Relaxed structures: Ia-3d Y3Al5O12(110) on Imma BaPbO3(121)

1 cell of Y3Al5O12(110) on 2 of BaPbO3(121), with [1-11] along [3-1-1]; the film is strained by +1.6% and +0.6% in the plane and −0.6% along its normal. The learned potential PET-MAD placed the film on the substrate, for up to three pairs of terminations. DFT then relaxed up to 6 Å on each side of the interface, with the rest of the substrate held and the rest of the film rigid, and the same atoms of each slab alone.

The interface (50 Al, 32 Ba, 216 O, 32 Pb and 30 Y atoms), relaxed in r2SCAN+rVV10:
360
Lattice="5.96 8.5829 0 -6.1249 8.5829 0 0 0 60.48" pbc="T T F"
O -1.054 4.106 7.561
O -4.792 8.463 7.586
O 1.25 8.463 7.586
O -1.137 12.689 7.561
Ba 0.107 1.928 8.641
Ba 0.142 6.202 8.594
Ba 0.025 10.511 8.641
Ba 0.06 14.785 8.594
Pb -2.724 4.101 8.735
O -3.151 6.211 8.671
O 2.891 6.211 8.671
Pb -3.107 8.374 8.737
Pb 2.936 8.374 8.737
Pb -2.807 12.684 8.735
O -2.745 10.503 8.894
O 3.298 10.503 8.894
O 1.443 4.022 9.791
O -1.236 8.169 9.806
O 4.807 8.169 9.806
O 1.36 12.605 9.791
O -1.614 4.34 10.546
O -1.697 12.923 10.546
O -4.187 8.425 10.581
O 1.856 8.425 10.581
O -0.071 1.967 11.432
O -0.153 10.55 11.432
Pb 0.14 4.105 11.697
Ba -2.936 6.284 11.739
Ba 3.106 6.284 11.739
Pb -5.985 8.414 11.694
Pb 0.057 8.414 11.694
Ba -2.945 10.544 11.714
Ba 3.097 10.544 11.714
Pb 0.058 12.688 11.697
O 0.306 6.261 11.838
O 0.224 14.843 11.838
O 1.823 3.846 13.017
O -1.664 8.423 12.997
O 4.379 8.423 12.997
O 1.741 12.429 13.017
O -1.185 4.135 13.439
O -4.672 8.712 13.419
O 1.371 8.712 13.419
O -1.267 12.718 13.439
O -3.167 6.291 14.508
O 2.875 6.291 14.508
Ba 0.1 2.021 14.742
Pb -2.928 4.148 14.729
Ba 0.087 6.274 14.715
Pb -2.969 8.439 14.729
Pb 3.074 8.439 14.729
Ba 0.018 10.604 14.742
Pb -3.01 12.73 14.729
Ba 0.004 14.857 14.715
O -2.771 10.587 14.949
O 3.272 10.587 14.949
O 1.372 4.16 16.018
O -1.266 8.166 16.038
O 4.776 8.166 16.038
O 1.289 12.743 16.018
O -1.636 4.449 16.44
O -1.719 13.032 16.44
O -4.274 8.456 16.46
O 1.768 8.456 16.46
O -0.132 2.029 17.529
O -0.214 10.611 17.529
Pb 0.067 4.176 17.75
Pb -6.017 8.468 17.75
Pb 0.025 8.468 17.75
Ba -3.003 10.594 17.736
Ba 3.04 10.594 17.736
Pb -0.016 12.759 17.75
Ba -2.989 6.341 17.763
Ba 3.054 6.341 17.763
O 0.265 6.324 17.97
O 0.182 14.907 17.97
O -1.718 8.48 19.039
O 4.325 8.48 19.039
O 1.769 3.903 19.059
O 1.687 12.486 19.059
O -1.239 4.193 19.481
O -4.726 8.77 19.461
O 1.317 8.77 19.461
O -1.321 12.776 19.481
O -3.221 6.349 20.55
O 2.821 6.349 20.55
Ba 0.047 2.079 20.784
Pb -2.982 4.205 20.771
Ba 0.033 6.332 20.757
Pb -3.023 8.497 20.771
Pb 3.02 8.497 20.771
Ba -0.036 10.662 20.784
Pb -3.064 12.788 20.771
Ba -0.05 14.915 20.757
O -2.825 10.644 20.991
O 3.218 10.644 20.991
O 1.318 4.217 22.06
O -1.32 8.224 22.08
O 4.722 8.224 22.08
O 1.236 12.8 22.06
O -1.69 4.507 22.482
O -4.328 8.513 22.502
O 1.714 8.513 22.502
O -1.772 13.09 22.482
O -0.185 2.086 23.571
O -0.268 10.669 23.571
Pb 0.013 4.234 23.792
Ba -3.043 6.399 23.805
Ba 3 6.399 23.805
Pb -6.071 8.525 23.792
Pb -0.029 8.525 23.792
Ba -3.057 10.652 23.778
Ba 2.986 10.652 23.778
Pb -0.07 12.817 23.792
O 0.211 6.382 24.012
O 0.128 14.965 24.012
O 1.715 3.961 25.101
O -1.771 8.538 25.081
O 4.271 8.538 25.081
O 1.633 12.544 25.101
O -1.293 4.25 25.523
O -4.779 8.827 25.503
O 1.263 8.827 25.503
O -1.375 12.833 25.523
O -3.302 6.395 26.5
O 2.882 6.427 26.606
Ba -0.005 6.467 26.677
Ba -0.081 14.956 26.745
Ba 0.034 2.14 26.759
Pb -3.046 4.315 26.825
Pb 2.998 8.634 26.788
Ba -0.159 10.631 26.764
Pb -3.144 12.83 26.785
Pb -3.125 8.497 26.936
O 3.235 10.789 27.047
O -3.043 10.66 27.103
O 4.797 8.308 27.964
O 1.244 4.564 28.072
O -1.336 8.205 28.068
O 1.158 12.775 28.097
O 1.528 8.64 28.478
O -1.922 12.986 28.57
O -1.832 4.779 28.907
O -4.394 8.381 28.887
O 0.025 2.249 29.395
Ba 3.135 6.675 29.395
O -0.522 10.545 29.429
Pb -0.211 12.632 29.729
Pb 0.002 4.379 29.792
Ba 2.931 11.017 29.759
Pb -0.084 0.159 29.947
Pb -0.173 8.463 29.859
Ba -3.16 10.699 29.922
O -0.229 14.697 30.335
O 3.898 8.974 30.496
O 0.631 6.552 30.57
O 1.403 3.959 31.224
Ba -3.395 6.211 31.241
O -1.819 8.57 31.161
O 1.03 12.081 31.267
O 3.902 6.99 31.967
Al -0.879 14.495 32.028
O -5.719 8.923 32.115
O -1.919 13.052 32.102
Y 2.178 5.777 32.342
O -1.43 2.622 32.391
O 1.32 9.433 32.707
Al -2.201 9.081 32.824
Y 3.772 9.112 32.769
O -2.912 10.67 32.794
Al 0.857 11.152 32.792
Y 0.791 2.46 32.889
O -1.892 5.355 33.096
O 0.465 14.786 33.079
O -3.41 7.893 33.273
O 2.083 12.157 33.489
Al -2.101 3.663 33.838
O 2.034 4.26 33.845
Al -2.232 12.145 33.765
O 2.441 7.409 33.921
Al -5.178 7.902 33.856
O -0.454 11.539 33.936
O -0.943 8.67 34.017
Al 0.821 8.206 34.084
O 5.07 8.147 34.46
O -0.362 3.462 34.636
O -4.912 9.647 34.7
O 0.247 6.426 34.784
Y -2.185 6.796 34.818
O 3.469 10.464 34.762
O -1.729 13.84 34.785
Al 3.849 6.95 34.925
Y 0.837 13.33 34.898
Al 0.785 4.725 35.003
O -4.602 6.943 35.404
O -2.77 4.684 35.456
O -2.597 11.396 35.529
O 1.135 8.919 35.69
Y -0.648 1.503 35.996
Al -3.746 10.103 35.969
Y -0.757 10.16 36.06
Al 2.312 10.199 36.051
O -2.594 8.85 36.434
O 1.134 11.454 36.439
O 1.445 4.744 36.623
O 3.256 6.983 36.593
Y -2.26 13.357 37.002
Al 0.736 15.481 37.046
Al -2.159 4.788 37.08
O -1.556 6.458 37.1
Y 0.806 6.913 37.068
O 0.126 13.814 37.097
O 1.238 1.998 37.249
O 3.447 9.71 37.319
O -0.943 3.546 37.446
O 5.635 8.143 37.41
O -0.421 8.675 37.934
O -1.029 11.596 37.933
Al 0.847 3.7 38.106
Al -2.215 7.99 38.105
Al 3.828 7.991 38.106
Al 0.765 12.281 38.106
O -4.009 7.305 38.277
O 2.56 12.966 38.278
O 2.649 3.854 38.788
O 2.027 7.837 38.788
O 0.473 5.405 38.937
O 4.202 6.287 38.938
O -2.829 9.532 39.095
O 1.38 10.74 39.095
Y -5.248 9.067 39.156
Al 0.801 9.064 39.152
Al -2.252 11.208 39.152
Y 3.796 11.205 39.156
O 0.243 2.681 39.617
O 4.435 9.011 39.617
O -1.831 7.139 39.787
O 0.379 13.131 39.787
Y -3.705 5.845 40.211
Al -0.687 5.847 40.205
Y 2.338 5.845 40.217
Al -0.764 14.425 40.205
O -1.813 4.55 40.633
O 0.364 15.721 40.633
O 0.191 9.012 40.807
O -1.643 11.262 40.808
Al 0.862 2.62 41.27
Y -2.223 9.066 41.265
Al 3.814 9.069 41.271
O -4.646 9.537 41.325
O 3.196 10.735 41.325
Y 0.774 11.206 41.265
O 0.452 6.284 41.486
O -1.903 13.988 41.486
O 2.068 3.867 41.635
O 2.607 7.824 41.636
O -3.432 7.301 42.148
O 1.982 12.971 42.147
Al -2.174 3.7 42.316
Al -5.236 7.99 42.316
Al 0.807 7.991 42.316
Al -2.256 12.281 42.316
O -0.37 3.008 42.485
O 5.046 8.679 42.485
O -0.995 8.16 42.998
O -0.455 12.114 42.998
O 1.161 9.696 43.147
O -2.611 10.577 43.147
O -1.583 5.246 43.307
O 0.135 15.026 43.307
Y 0.839 4.775 43.366
Al -2.2 6.912 43.363
Y 3.836 6.914 43.367
Al 0.752 13.36 43.363
O 3.254 4.72 43.825
O 1.42 6.97 43.824
O -4.875 8.841 43.999
O 3.426 11.431 43.999
Y -0.643 1.554 44.419
Al -3.749 10.139 44.428
Y -0.724 10.137 44.416
Al 2.3 10.134 44.427
O 1.232 2.848 44.847
O 3.443 8.841 44.846
O -2.819 6.971 45.017
O 1.371 13.301 45.016
Y -2.185 4.776 45.476
O 0.232 5.241 45.538
O 4.443 6.45 45.537
Al 0.811 6.916 45.479
Al -2.26 13.357 45.481
Y 0.736 15.497 45.476
O -2.589 9.695 45.696
O 1.141 10.577 45.696
O -0.413 8.145 45.844
O -1.036 12.129 45.843
O -0.947 3.013 46.355
O 5.622 8.675 46.355
Al 0.847 3.698 46.527
Al -2.214 7.991 46.527
Al 3.828 7.99 46.526
Al 0.765 12.283 46.527
O 2.642 4.383 46.699
O 2.033 7.305 46.698
O -4.015 7.837 47.209
O 2.567 12.437 47.21
O -1.84 6.287 47.359
O 0.391 13.988 47.358
O 1.489 2.147 47.545
Al -5.231 9.054 47.572
Y 0.748 9.07 47.606
O 3.156 9.545 47.573
Y -2.249 11.203 47.619
Al 3.798 11.221 47.608
O 4.255 7.171 48.137
O -1.606 9.038 48.063
O 0.183 11.222 48.102
O 0.474 4.572 48.174
Y 2.327 5.878 48.507
Al -0.671 5.841 48.578
Al -0.743 14.483 48.619
Y -3.711 5.829 48.68
O 0.407 7.187 48.99
O -1.939 13.232 48.965
O -1.472 2.672 49.236
O -5.862 8.949 49.207
Y 4.004 8.977 49.611
Y 0.98 2.48 49.757
Al -2.165 9.069 49.788
O -2.772 10.767 49.829
Al 0.651 11.332 49.819
O -1.731 5.355 49.89
O 0.364 14.89 49.909
O -3.377 7.787 50.029
O 2.01 12.443 50.071
O 2.567 7.297 50.249
O 1.311 9.685 50.275
O 2.045 4.366 50.472
Al -2.17 3.675 50.746
Al 0.754 7.863 50.735
Al -2.202 12.643 50.677
Al -5.108 7.83 50.864
O -0.973 8.503 50.945
O -0.54 12.042 50.873
Al 0.774 4.85 51.529
O -5.024 9.592 51.522
O 3.627 10.493 51.496
O -0.215 3.444 51.626
O 4.924 8.057 51.6
Y -2.213 6.727 51.749
O 0.244 6.416 51.781
Al 3.424 7.064 51.813
O -2.232 13.962 51.949
Al 2.01 9.973 52.08
Y 1.045 13.22 52.082
O -2.658 4.678 52.182
O -4.401 6.863 52.255
O 2.206 8.261 52.495
Y -0.583 1.389 52.585
O 1.281 11.251 52.907

The strained slab of Ia-3d Y3Al5O12(110) alone (50 Al, 120 O and 30 Y atoms), relaxed in r2SCAN+rVV10:
200
Lattice="5.96 8.5829 0 -6.1249 8.5829 0 0 0 34.56" pbc="T T F"
O 4.06 7.199 6.566
Y 2.375 5.955 7.248
Al -0.896 14.694 7.23
O -1.953 13.313 7.324
O -1.287 2.572 7.526
O -5.83 8.9 7.569
Y 4.05 9.14 7.863
O 1.395 9.365 7.852
O -2.866 10.819 7.904
Y 0.86 2.325 8.073
Al 1.032 11 8.213
O 0.474 14.793 8.182
Al -2.34 9.268 8.33
O 2.164 12.257 8.32
O -3.299 7.877 8.354
O 1.881 4.431 8.647
O -1.062 5.162 8.669
Al -1.981 3.577 8.924
O 2.571 7.355 8.859
Al -5.102 7.903 8.936
Al -2.222 12.276 8.899
O -0.393 11.599 9.019
O -0.889 8.778 9.131
Al 0.909 8.209 9.223
O 5.053 8.111 9.684
O -0.212 3.184 9.841
Al 0.514 4.823 9.826
O 3.455 10.482 9.818
Y -2.063 6.733 9.861
O -4.765 9.576 9.861
O -1.774 13.839 9.907
O 0.365 6.654 9.991
Y 0.924 13.365 9.961
Al 3.827 6.942 10.077
O -2.788 4.64 10.513
O -4.547 6.923 10.489
O -2.585 11.418 10.59
O 1.213 8.983 10.777
Y -0.603 1.447 11.116
Al -3.715 10.144 11.144
Y -0.711 10.157 11.224
Al 2.366 10.241 11.168
O -2.551 8.891 11.548
O 1.163 11.479 11.521
O 1.346 4.734 11.577
O 3.212 6.975 11.708
Y -2.294 13.359 12.101
Al 0.752 15.472 12.127
Al -2.171 4.774 12.156
O -1.578 6.447 12.153
Y 0.817 6.856 12.178
O 0.124 13.81 12.157
O 1.249 1.989 12.395
O 3.479 9.712 12.413
O -0.484 16.695 12.517
O -0.963 3.543 12.553
O -0.421 8.68 13.023
O -1.03 11.601 13.022
Al 0.846 3.705 13.195
Al -2.215 7.995 13.194
Al 3.827 7.996 13.195
Al 0.764 12.286 13.195
O -4.01 7.31 13.366
O 2.559 12.971 13.367
O 2.649 3.86 13.877
O 2.027 7.842 13.877
O 0.473 5.411 14.026
O 4.202 6.292 14.027
Y -5.248 9.072 14.245
Al 0.801 9.07 14.242
O -2.83 9.538 14.184
O 1.38 10.745 14.184
Al -2.252 11.213 14.241
Y 3.796 11.21 14.245
O 0.242 2.686 14.706
O 4.435 9.016 14.707
O -1.832 7.144 14.876
O 0.378 13.137 14.876
Y -3.706 5.851 15.3
Al -0.688 5.852 15.294
Y 2.337 5.85 15.306
Al -0.764 14.43 15.294
O -1.813 4.555 15.722
O 0.364 15.726 15.722
O 0.19 9.017 15.896
O -1.644 11.267 15.897
Al 0.861 2.626 16.359
Y -2.224 9.072 16.354
Al 3.814 9.074 16.36
O -4.647 9.543 16.414
O 3.196 10.74 16.414
Y 0.774 11.211 16.354
O 0.451 6.289 16.576
O -1.903 13.993 16.575
O 2.067 3.872 16.724
O 2.607 7.829 16.724
O -3.433 7.306 17.237
O 1.982 12.976 17.236
Al -2.175 3.705 17.405
Al -5.236 7.995 17.405
Al 0.806 7.996 17.405
Al -2.257 12.286 17.405
O -0.37 3.013 17.574
O 5.045 8.685 17.574
O -0.996 8.165 18.087
O -0.455 12.119 18.087
O 1.16 9.702 18.236
O -2.612 10.582 18.236
O -1.584 5.251 18.396
O 0.134 15.031 18.396
Y 0.838 4.78 18.455
Al -2.201 6.917 18.452
Y 3.835 6.919 18.456
Al 0.751 13.365 18.452
O 3.253 4.726 18.914
O 1.42 6.975 18.913
O -4.875 8.846 19.088
O 3.425 11.436 19.088
Y -0.643 1.559 19.508
Al -3.75 10.144 19.517
Y -0.725 10.142 19.505
Al 2.299 10.139 19.516
O 1.231 2.853 19.936
O 3.443 8.847 19.935
O -2.82 6.976 20.106
O 1.371 13.306 20.105
Y -2.186 4.781 20.565
O 0.231 5.246 20.627
O 4.442 6.455 20.626
Al 0.81 6.921 20.568
Al -2.261 13.363 20.57
Y 0.735 15.502 20.565
O -2.59 9.7 20.785
O 1.14 10.583 20.785
O -0.414 8.15 20.933
O -1.036 12.134 20.932
O -0.947 3.018 21.444
O 5.621 8.68 21.444
Al 0.847 3.704 21.616
Al -2.215 7.996 21.616
Al 3.827 7.995 21.615
Al 0.764 12.288 21.616
O 2.641 4.388 21.788
O 2.033 7.31 21.788
O -4.016 7.842 22.298
O 2.566 12.443 22.299
O -1.841 6.292 22.448
O 0.39 13.993 22.447
O 1.488 2.153 22.634
Al -5.232 9.059 22.661
Y 0.747 9.075 22.695
O 3.155 9.55 22.662
Y -2.25 11.208 22.708
Al 3.797 11.226 22.697
O 4.255 7.177 23.226
O -1.607 9.043 23.152
O 0.183 11.227 23.191
O 0.473 4.577 23.263
Y 2.326 5.883 23.596
Al -0.672 5.846 23.667
Al -0.744 14.489 23.708
Y -3.712 5.834 23.769
O 0.406 7.192 24.079
O -1.939 13.238 24.054
O -1.473 2.677 24.325
O -5.863 8.954 24.296
Y 4.003 8.982 24.7
Y 0.98 2.485 24.846
Al -2.166 9.074 24.877
O -2.772 10.772 24.918
Al 0.65 11.337 24.908
O -1.732 5.36 24.979
O 0.363 14.895 24.998
O -3.377 7.792 25.118
O 2.009 12.448 25.16
O 2.566 7.302 25.338
O 1.31 9.69 25.364
O 2.044 4.371 25.561
Al -2.171 3.681 25.835
Al 0.753 7.869 25.824
Al -2.202 12.649 25.766
Al -5.109 7.835 25.953
O -0.973 8.508 26.034
O -0.541 12.048 25.962
Al 0.774 4.856 26.618
O -5.025 9.597 26.611
O 3.626 10.498 26.585
O -0.216 3.449 26.715
O 4.923 8.062 26.689
Y -2.214 6.732 26.838
O 0.243 6.421 26.87
Al 3.423 7.069 26.902
O -2.233 13.967 27.038
Al 2.01 9.978 27.169
Y 1.044 13.225 27.171
O -2.659 4.683 27.271
O -4.402 6.868 27.344
O 2.205 8.266 27.584
Y -0.583 1.394 27.674
O 1.28 11.257 27.996
